Relaxed point defects in SiC (P63mc)

Each is one defect in a periodic cell, named by the atoms that it adds and removes. Nearby atoms may have rearranged, and its site needn't be the most stable one. Unless it was free, the lattice is the bulk crystal's, which may come from another functional.

Ni in place of one Si atom (C48NiSi47, charge -2, atomic moments summing to 1.6 μB), loosely relaxed in r2SCAN:
96
Lattice="0 0 10.0762 9.233 5.3307 0 0 10.6613 0" pbc="T T T"
Si 1.541 2.666 0.026
Si 4.616 2.672 0.002
Si 0 5.319 0.004
Si 3.083 5.326 0.002
Si 6.167 5.337 0.006
Si 1.532 7.991 0.002
Si 4.615 8.003 0.003
Si 7.691 7.998 0.026
Si 0.001 10.656 0.024
Si 3.067 10.666 0.004
Si 6.147 10.658 0.002
Si 7.7 13.321 0.003
C 7.613 8.041 1.841
C 9.232 15.897 1.837
C 1.608 2.704 1.85
C 3.087 5.338 1.887
C 6.161 5.334 1.89
C 1.542 7.973 1.888
C 4.599 8 1.889
C 3.069 10.663 1.888
C 6.138 10.675 1.888
C 9.23 10.652 1.889
C 4.629 13.331 1.887
C 7.689 13.31 1.889
Si 3.055 1.796 2.504
Si 1.543 4.411 2.504
Si 4.623 4.446 2.51
Si 3.077 7.103 2.512
Si 6.173 7.127 2.505
Si 7.682 9.75 2.506
Si 1.513 9.773 2.504
Si 4.605 9.776 2.511
Si 6.152 12.44 2.512
Si 9.229 12.426 2.511
Si 7.72 15.11 2.503
Ni 9.217 7.095 2.564
C 3.076 1.78 4.408
C 1.541 4.44 4.409
C 4.618 4.444 4.41
C 7.697 4.444 4.41
C 0 7.104 4.411
C 3.079 7.109 4.409
C 6.159 7.11 4.411
C 1.534 9.773 4.409
C 4.613 9.775 4.411
C 7.693 9.769 4.411
C 6.156 12.439 4.409
C 0.005 1.782 4.571
Si 0.003 0.025 5.049
Si 1.52 2.655 5.047
Si 4.612 2.663 5.027
Si 0.002 5.32 5.029
Si 3.074 5.328 5.027
Si 6.164 5.335 5.03
Si 1.539 8 5.027
Si 4.622 7.995 5.029
Si 3.069 10.668 5.028
Si 6.159 10.659 5.028
Si 7.696 13.331 5.028
Si 7.717 7.987 5.051
C 1.558 2.676 6.946
C 0.001 5.327 6.922
C 3.084 5.336 6.917
C 6.159 5.332 6.923
C 1.54 7.991 6.917
C 4.612 7.998 6.919
C 0 10.643 6.949
C 3.075 10.663 6.921
C 6.151 10.665 6.918
C 4.623 13.328 6.917
C 7.693 13.321 6.919
C 7.679 8.005 6.951
Si 1.535 0.894 7.567
Si 0.004 3.548 7.567
Si 3.087 3.559 7.558
Si 1.541 6.215 7.553
Si 4.621 6.222 7.555
Si 7.7 6.222 7.569
Si 0.001 8.873 7.56
Si 3.074 8.887 7.554
Si 6.147 8.89 7.562
Si 7.695 11.545 7.554
Si 4.614 11.553 7.553
Si 6.16 14.216 7.555
C 3.096 3.564 9.435
C 1.542 6.212 9.448
C 0.001 8.865 9.434
C 3.072 8.885 9.449
C 6.141 8.894 9.437
C 7.692 11.543 9.449
C 4.613 11.555 9.448
C 1.538 0.889 9.453
C 0.001 3.552 9.454
C 4.623 6.224 9.451
C 7.699 6.221 9.454
C 6.163 14.218 9.451

Ni in place of one Si atom (C48NiSi47, atomic moments summing to 1.5 μB), loosely relaxed in r2SCAN:
96
Lattice="0 0 10.0762 9.233 5.3307 0 0 10.6613 0" pbc="T T T"
Si 1.536 2.674 -0.001
Si 4.616 2.667 0
Si 3.079 5.334 0.001
Si 1.538 7.999 0
Si 3.073 10.667 0.001
Si 7.692 13.324 0.001
C 7.644 7.999 1.837
C 1.586 2.713 1.867
C 0.004 5.333 1.887
C 3.079 5.344 1.888
C 6.145 5.323 1.886
C 1.531 8.006 1.889
C 4.61 8.002 1.884
C 3.073 10.667 1.89
C 6.155 10.65 1.884
C 4.619 13.322 1.888
C 7.69 13.316 1.888
C 9.193 15.941 1.869
Ni 0.004 1.783 2.516
Si 3.073 1.781 2.528
Si 4.61 4.441 2.52
Si 7.673 4.433 2.529
Si 1.543 4.452 2.524
Si 3.079 7.114 2.523
Si 6.15 7.092 2.519
Si 1.538 9.789 2.536
Si 4.614 9.771 2.519
Si 7.713 9.768 2.522
Si 6.157 12.431 2.523
Si 9.229 12.439 2.521
C 1.543 4.443 4.416
C 4.617 4.439 4.414
C 0.001 7.104 4.415
C 3.078 7.107 4.414
C 6.154 7.104 4.41
C 1.54 9.769 4.421
C 4.614 9.773 4.412
C 7.697 9.767 4.411
C 3.085 12.437 4.417
C 6.159 12.433 4.413
C 7.691 15.096 4.418
C 0.017 1.762 4.479
Si 1.545 2.662 5.038
Si 0.004 5.326 5.039
Si 3.079 5.329 5.038
Si 6.156 5.327 5.038
Si 1.54 7.994 5.04
Si 4.617 7.996 5.035
Si 7.699 7.987 5.03
Si 0 10.656 5.043
Si 3.078 10.663 5.043
Si 6.156 10.657 5.034
Si 4.62 13.324 5.038
Si 7.696 13.323 5.04
C 1.547 2.67 6.932
C 0.002 5.329 6.925
C 3.081 5.333 6.925
C 6.154 5.329 6.923
C 1.54 7.993 6.927
C 4.614 7.996 6.921
C 7.692 7.996 6.925
C 0 10.652 6.934
C 3.077 10.663 6.929
C 6.156 10.661 6.922
C 4.622 13.326 6.925
C 7.696 13.322 6.927
Si 7.694 6.216 7.549
Si 6.152 8.886 7.548
Si 1.537 0.891 7.558
Si 0.003 3.552 7.552
Si 3.086 3.556 7.556
Si 1.541 6.218 7.557
Si 4.619 6.221 7.555
Si 0.001 8.88 7.558
Si 3.078 8.886 7.557
Si 4.618 11.55 7.556
Si 7.696 11.546 7.556
Si 6.16 14.214 7.556
C 0 3.557 9.444
C 3.087 3.561 9.447
C 4.617 6.223 9.449
C 7.687 6.219 9.44
C 6.148 8.889 9.439
C 1.535 0.895 9.455
C 1.539 6.22 9.452
C -0.001 8.88 9.453
C 3.075 8.889 9.452
C 7.696 11.548 9.451
C 4.615 11.552 9.452
C 6.158 14.215 9.451
Si 7.693 7.995 10.05
Si 0.001 5.33 10.075
Si 6.152 5.33 10.073
Si 9.222 5.341 10.066
Si 4.614 7.998 10.072
Si 6.155 10.661 10.071

Ni in place of one Si atom (C48NiSi47, charge -4), relaxed in r2SCAN:
96
Lattice="0 0 10.0762 9.233 5.3307 0 0 10.6613 0" pbc="T T T"
Si 4.614 2.667 0.012
Si 0 5.307 0.009
Si 3.083 5.317 0.013
Si 6.168 5.332 0.01
Si 1.531 7.989 0.013
Si 4.622 7.997 0.013
Si 6.152 10.647 0.013
Si 3.065 10.663 0.01
Si 7.703 13.32 0.014
Si 0.002 0.01 0.055
Si 1.526 2.651 0.053
Si 7.71 7.981 0.053
C 1.651 2.722 1.842
C 7.585 8.05 1.841
C -0.001 10.528 1.844
C 3.084 5.341 1.893
C 6.153 5.322 1.886
C 1.547 7.97 1.894
C 4.597 7.991 1.892
C 3.079 10.653 1.887
C 6.143 10.67 1.894
C 9.231 10.655 1.886
C 4.637 13.317 1.893
C 7.686 13.303 1.893
Ni 0.002 1.773 2.493
Si 3.032 1.787 2.5
Si 1.529 4.385 2.5
Si 4.614 4.434 2.501
Si 7.732 4.469 2.501
Si 3.075 7.101 2.503
Si 6.203 7.116 2.5
Si 7.7 9.715 2.5
Si 1.499 9.795 2.5
Si 4.611 9.767 2.503
Si 6.154 12.429 2.503
Si 9.231 12.425 2.503
C 1.539 4.434 4.408
C 4.615 4.435 4.408
C 3.077 7.102 4.408
C 6.153 7.102 4.407
C 1.536 9.763 4.408
C 4.614 9.767 4.409
C 7.69 9.764 4.408
C 3.077 12.433 4.408
C 6.157 12.431 4.408
C 9.232 12.429 4.409
C 7.695 15.094 4.409
C 9.23 7.098 4.522
Si -0.001 0.038 5.02
Si 1.498 2.634 5.018
Si 3.069 5.319 5.023
Si 6.168 5.331 5.021
Si 1.538 7.996 5.024
Si 4.623 7.986 5.023
Si 7.733 7.965 5.018
Si 9.232 10.639 5.02
Si 3.065 10.661 5.02
Si 6.161 10.65 5.023
Si 4.609 13.315 5.023
Si 7.695 13.327 5.024
C 1.555 2.667 6.935
C 3.08 5.325 6.917
C 6.156 5.323 6.918
C 1.538 7.981 6.918
C 4.61 7.99 6.917
C 7.676 7.999 6.935
C 0 10.634 6.936
C 3.074 10.654 6.918
C 6.148 10.657 6.917
C 9.231 10.652 6.918
C 4.62 13.321 6.917
C 7.693 13.313 6.919
Si 1.531 0.886 7.564
Si 0 3.538 7.563
Si 3.082 3.549 7.566
Si 1.539 6.207 7.555
Si 4.62 6.213 7.557
Si 7.703 6.217 7.563
Si 0.001 8.873 7.567
Si 3.073 8.878 7.556
Si 6.152 8.88 7.565
Si 4.611 11.545 7.555
Si 7.693 11.537 7.557
Si 6.158 14.21 7.558
C 0.002 3.55 9.443
C 3.097 3.557 9.435
C 1.544 6.207 9.448
C 4.622 6.219 9.449
C 7.695 6.211 9.443
C 0.003 8.861 9.436
C 3.073 8.879 9.448
C 6.142 8.888 9.435
C 1.543 11.543 9.444
C 4.616 11.55 9.448
C 7.693 11.538 9.449
C 6.165 14.21 9.45

Ni in place of one Si atom (C48NiSi47, charge -3, atomic moments summing to 0.9 μB), loosely relaxed in r2SCAN:
96
Lattice="0 0 10.0762 9.233 5.3307 0 0 10.6613 0" pbc="T T T"
Si 4.618 2.674 0.008
Si 0 5.316 0.009
Si 3.086 5.327 0.009
Si 6.169 5.338 0.01
Si 9.232 5.337 0.045
Si 1.532 7.993 0.007
Si 4.62 8.004 0.01
Si 7.7 7.991 0.045
Si 3.065 10.668 0.009
Si 6.15 10.656 0.007
Si 7.703 13.326 0.01
Si 1.535 2.662 0.051
C 7.594 8.039 1.847
C 9.22 15.881 1.848
C 1.658 2.735 1.852
C -0.001 5.321 1.892
C 6.156 5.331 1.89
C 3.088 5.351 1.891
C 1.541 7.973 1.89
C 4.596 8 1.892
C 3.069 10.665 1.892
C 6.137 10.674 1.891
C 4.639 13.326 1.89
C 7.686 13.307 1.892
Ni 0.008 1.78 2.496
Si 3.055 1.804 2.507
Si 1.549 4.409 2.508
Si 4.62 4.445 2.507
Si 7.723 4.46 2.506
Si 3.077 7.109 2.508
Si 6.186 7.123 2.506
Si 7.683 9.736 2.502
Si 1.501 9.78 2.502
Si 4.604 9.774 2.509
Si 6.156 12.436 2.508
Si 9.226 12.428 2.508
C 3.075 1.779 4.413
C 1.539 4.439 4.414
C 4.614 4.441 4.411
C 3.076 7.107 4.41
C 6.153 7.108 4.411
C 1.532 9.772 4.409
C 4.611 9.773 4.411
C 7.69 9.767 4.409
C 6.154 12.437 4.41
C 9.23 12.433 4.411
C 7.693 15.101 4.411
C 9.231 7.106 4.538
Si 1.504 2.645 5.035
Si 4.609 2.66 5.028
Si 3.07 5.326 5.029
Si 6.164 5.335 5.025
Si 9.227 5.369 5.032
Si 1.537 8 5.025
Si 4.621 7.993 5.026
Si 7.725 7.972 5.032
Si 9.232 10.647 5.026
Si 3.065 10.667 5.025
Si 6.158 10.657 5.025
Si 7.694 13.331 5.026
C 1.555 2.674 6.944
C 4.621 2.667 6.919
C 3.082 5.333 6.92
C 6.156 5.331 6.92
C 1.54 7.99 6.917
C 4.613 7.998 6.918
C 7.679 8.005 6.942
C 0.001 10.643 6.942
C 3.075 10.661 6.921
C 6.152 10.664 6.917
C 9.232 10.658 6.921
C 7.694 13.321 6.918
Si 1.535 0.892 7.569
Si 0.002 3.547 7.569
Si 3.084 3.557 7.566
Si 1.54 6.215 7.554
Si 4.62 6.222 7.557
Si 7.701 6.222 7.566
Si 0.002 8.879 7.563
Si 3.075 8.885 7.556
Si 6.152 8.888 7.563
Si 7.694 11.546 7.556
Si 4.614 11.552 7.554
Si 6.16 14.216 7.556
C 3.098 3.565 9.437
C 1.543 6.213 9.449
C 4.625 6.226 9.45
C 7.697 6.22 9.449
C 0.004 8.868 9.435
C 6.143 8.896 9.436
C 4.614 11.556 9.449
C 6.166 14.218 9.45
C 1.54 0.89 9.453
C 0.003 3.553 9.453
C 3.073 8.886 9.45
C 7.693 11.545 9.45

Ni in place of one Si atom (C48NiSi47, charge -1, atomic moments summing to 2.2 μB), relaxed in r2SCAN:
96
Lattice="0 0 10.0762 9.233 5.3307 0 0 10.6613 0" pbc="T T T"
Si 1.543 2.667 0.012
Si 4.619 2.668 0.002
Si -0.001 5.324 0.003
Si 3.082 5.33 0.002
Si 6.162 5.334 0.004
Si 1.537 7.991 0.002
Si 4.615 7.999 0.002
Si 7.689 7.999 0.01
Si 0.001 10.655 0.011
Si 3.072 10.663 0.003
Si 6.15 10.661 0.002
Si 7.696 13.323 0.003
C 1.608 2.705 1.862
C 3.085 5.338 1.888
C 6.159 5.333 1.89
C 1.541 7.982 1.888
C 4.602 7.999 1.888
C 7.619 8.038 1.86
C 0 10.575 1.861
C 3.073 10.662 1.888
C 6.144 10.671 1.888
C 9.231 10.656 1.889
C 4.627 13.329 1.888
C 7.69 13.313 1.888
Si 3.071 1.784 2.514
Si 1.541 4.432 2.514
Si 4.619 4.444 2.516
Si 3.076 7.106 2.517
Si 6.158 7.116 2.515
Ni 9.229 7.106 2.514
Si 1.529 9.771 2.515
Si 4.61 9.774 2.514
Si 7.687 9.765 2.514
Si 6.154 12.438 2.517
Si 9.23 12.431 2.515
Si 7.702 15.102 2.515
C 3.077 1.778 4.412
C 1.539 4.441 4.412
C 4.616 4.443 4.413
C -0.001 7.105 4.413
C 3.077 7.106 4.412
C 6.154 7.109 4.413
C 1.538 9.77 4.413
C 4.614 9.773 4.412
C 7.691 9.773 4.412
C 6.155 12.439 4.412
C 7.695 15.102 4.414
C 9.232 7.107 4.499
Si 0.001 0.011 5.038
Si 1.529 2.659 5.037
Si 4.614 2.664 5.033
Si 0 5.325 5.033
Si 3.075 5.329 5.033
Si 6.159 5.333 5.034
Si 1.539 7.997 5.033
Si 4.618 7.995 5.032
Si 7.704 7.991 5.037
Si 3.074 10.663 5.033
Si 6.156 10.661 5.032
Si 7.694 13.328 5.033
C 1.546 2.669 6.936
C 0 5.329 6.924
C 3.08 5.332 6.922
C 6.157 5.331 6.924
C 1.54 7.992 6.922
C 4.614 7.996 6.921
C 7.687 8 6.936
C 0.001 10.652 6.937
C 3.076 10.661 6.924
C 6.154 10.663 6.921
C 4.62 13.327 6.922
C 7.694 13.324 6.922
Si 1.538 0.89 7.562
Si 0.001 3.551 7.561
Si 3.083 3.556 7.557
Si 1.54 6.217 7.555
Si 4.619 6.22 7.556
Si 7.698 6.221 7.562
Si 0.002 8.879 7.557
Si 3.077 8.884 7.555
Si 6.152 8.887 7.556
Si 7.695 11.548 7.555
Si 4.616 11.551 7.555
Si 6.159 14.215 7.556
C 3.09 3.56 9.443
C 1.541 6.214 9.45
C 0.001 8.872 9.443
C 3.074 8.885 9.45
C 6.145 8.891 9.441
C 7.694 11.545 9.45
C 4.614 11.553 9.449
C 1.538 0.89 9.453
C 0.001 3.551 9.453
C 4.622 6.222 9.45
C 7.699 6.221 9.454
C 6.161 14.217 9.451

Ni in place of one Si atom (C48NiSi47, charge +1, atomic moments summing to 0.7 μB), relaxed in r2SCAN:
96
Lattice="0 0 10.0762 9.233 5.3307 0 0 10.6613 0" pbc="T T T"
C 1.576 2.689 1.832
C 0.002 5.338 1.882
C 3.075 5.329 1.879
C 6.148 5.321 1.887
C 1.537 8.003 1.883
C 4.62 7.994 1.885
C 7.664 8.004 1.881
C 3.085 10.655 1.881
C 6.16 10.651 1.882
C 4.613 13.32 1.878
C 7.695 13.323 1.885
C 9.225 15.96 1.887
Ni 0.029 1.79 2.516
Si 4.609 4.435 2.52
Si 7.671 4.439 2.539
Si 1.53 4.455 2.516
Si -0.001 7.115 2.521
Si 3.081 7.108 2.524
Si 6.147 7.081 2.538
Si 1.565 9.778 2.539
Si 4.624 9.764 2.521
Si 7.715 9.788 2.536
Si 3.084 12.42 2.516
Si 6.158 12.434 2.524
C 1.533 4.439 4.403
C 4.609 4.433 4.411
C 3.072 7.101 4.412
C 6.141 7.097 4.419
C 9.195 7.076 4.447
C 1.539 9.764 4.419
C 4.615 9.765 4.413
C 7.69 9.77 4.417
C 3.074 12.429 4.403
C 6.15 12.429 4.412
C 9.229 12.433 4.412
C 7.679 15.086 4.42
Si 1.544 2.665 5.01
Si 3.075 5.325 5.035
Si 6.144 5.319 5.044
Si 1.536 7.986 5.041
Si 4.607 7.99 5.042
Si 7.665 7.995 5.035
Si 3.079 10.654 5.041
Si 6.15 10.656 5.041
Si 9.231 10.659 5.04
Si 4.613 13.319 5.035
Si 7.688 13.312 5.042
Si 9.22 15.957 5.036
C 1.528 2.655 6.907
C 0 5.328 6.923
C 3.074 5.327 6.919
C 6.151 5.323 6.926
C 1.538 7.992 6.927
C 4.615 7.991 6.928
C 7.692 7.989 6.925
C 3.079 10.656 6.923
C 6.156 10.655 6.927
C 4.615 13.318 6.919
C 7.693 13.32 6.928
C 9.23 15.985 6.925
Si 3.081 3.551 7.536
Si 7.689 6.21 7.549
Si 9.232 8.884 7.543
Si 1.541 11.541 7.543
Si 1.539 6.216 7.554
Si 4.614 6.213 7.554
Si 0 8.878 7.554
Si 3.079 8.88 7.556
Si 6.154 8.88 7.554
Si 4.618 11.543 7.554
Si 7.695 11.545 7.556
Si 6.153 14.208 7.554
C 0.007 3.557 9.438
C 3.085 3.555 9.43
C 1.541 6.221 9.449
C 4.62 6.216 9.449
C 7.694 6.216 9.446
C 3.084 8.883 9.45
C 4.621 11.545 9.449
C 1.547 11.55 9.439
C 6.157 14.211 9.449
C 0.003 8.887 9.458
C 6.162 8.88 9.457
C 7.699 11.551 9.45
Si 1.545 2.667 10.038
Si 0.006 0.02 10.054
Si 0.003 5.334 10.068
Si 3.078 5.33 10.066
Si 6.153 5.324 10.072
Si 1.545 7.998 10.072
Si 4.62 7.988 10.074
Si 7.717 7.988 10.053
Si 3.083 10.657 10.068
Si 6.163 10.661 10.07
Si 4.616 13.322 10.065
Si 7.693 13.328 10.074

Ni in place of one Si atom (C48NiSi47, charge +2), relaxed in r2SCAN:
96
Lattice="0 0 10.0762 9.233 5.3307 0 0 10.6613 0" pbc="T T T"
Si 4.612 2.662 0.002
Si 3.068 5.337 0.002
Si 6.145 5.329 -0.001
Si 4.613 7.992 0
Si 7.687 13.332 0.001
C 1.538 2.668 1.887
C 4.598 2.665 1.89
C 3.063 5.323 1.89
C 6.141 5.327 1.892
C 1.533 8.007 1.888
C 4.616 8 1.889
C 7.663 8.022 1.877
C 0.004 10.635 1.879
C 3.086 10.658 1.889
C 6.156 10.661 1.887
C 9.23 10.677 1.888
C 7.693 13.334 1.89
Si 4.602 4.44 2.535
Si 7.66 4.448 2.546
Si 1.513 4.474 2.548
Si 3.077 7.111 2.535
Si 6.137 7.083 2.543
Ni 9.216 7.105 2.504
Si 1.576 9.776 2.545
Si 4.627 9.769 2.53
Si 7.71 9.809 2.544
Si 3.092 12.407 2.55
Si 6.154 12.444 2.536
Si 9.229 12.455 2.532
C 0 1.782 4.419
C 4.61 4.445 4.422
C 7.685 4.439 4.423
C 1.535 4.456 4.423
C 3.075 7.111 4.42
C 6.142 7.107 4.421
C 1.547 9.771 4.422
C 4.617 9.776 4.419
C 7.689 9.787 4.42
C 3.084 12.438 4.425
C 6.152 12.443 4.421
C 9.23 12.444 4.421
Si 1.568 2.688 5.028
Si 4.607 8.003 5.05
Si 7.659 8.02 5.024
Si 0 10.627 5.025
Si 4.621 2.673 5.053
Si 3.079 5.339 5.052
Si 6.145 5.33 5.054
Si 1.537 7.993 5.05
Si 3.085 10.661 5.055
Si 6.147 10.671 5.051
Si 9.229 10.674 5.054
Si 7.69 13.323 5.051
C -0.001 0.011 6.917
C 1.529 2.666 6.918
C 4.613 2.668 6.936
C 3.075 5.336 6.936
C 6.151 5.332 6.932
C 1.538 8.001 6.934
C 4.613 7.998 6.933
C 7.699 7.995 6.915
C 3.078 10.663 6.933
C 6.153 10.665 6.934
C 9.231 10.669 6.932
C 7.691 13.33 6.935
Si 1.543 0.89 7.544
Si 7.687 6.219 7.544
Si 6.151 8.889 7.55
Si 9.23 8.896 7.542
Si 3.076 3.559 7.553
Si 6.152 3.556 7.564
Si 1.537 6.226 7.563
Si 4.615 6.222 7.563
Si 3.078 8.888 7.563
Si 4.616 11.553 7.564
Si 7.692 11.554 7.563
Si 9.232 14.215 7.55
C 7.689 6.219 9.446
C 9.229 8.894 9.442
C 1.542 11.549 9.444
C 3.069 3.555 9.464
C 6.149 3.556 9.459
C 1.535 6.226 9.457
C 4.612 6.219 9.458
C 3.079 8.889 9.457
C 6.154 8.885 9.458
C 4.616 11.551 9.457
C 7.694 11.556 9.457
C 9.231 14.22 9.458
Si 0 0.019 10.04
Si 1.514 2.656 10.038
Si 7.705 7.992 10.038
Si 1.543 8.002 10.075
Si 3.084 10.66 10.074
Si 6.158 10.668 10.074
Si 9.231 10.674 10.073
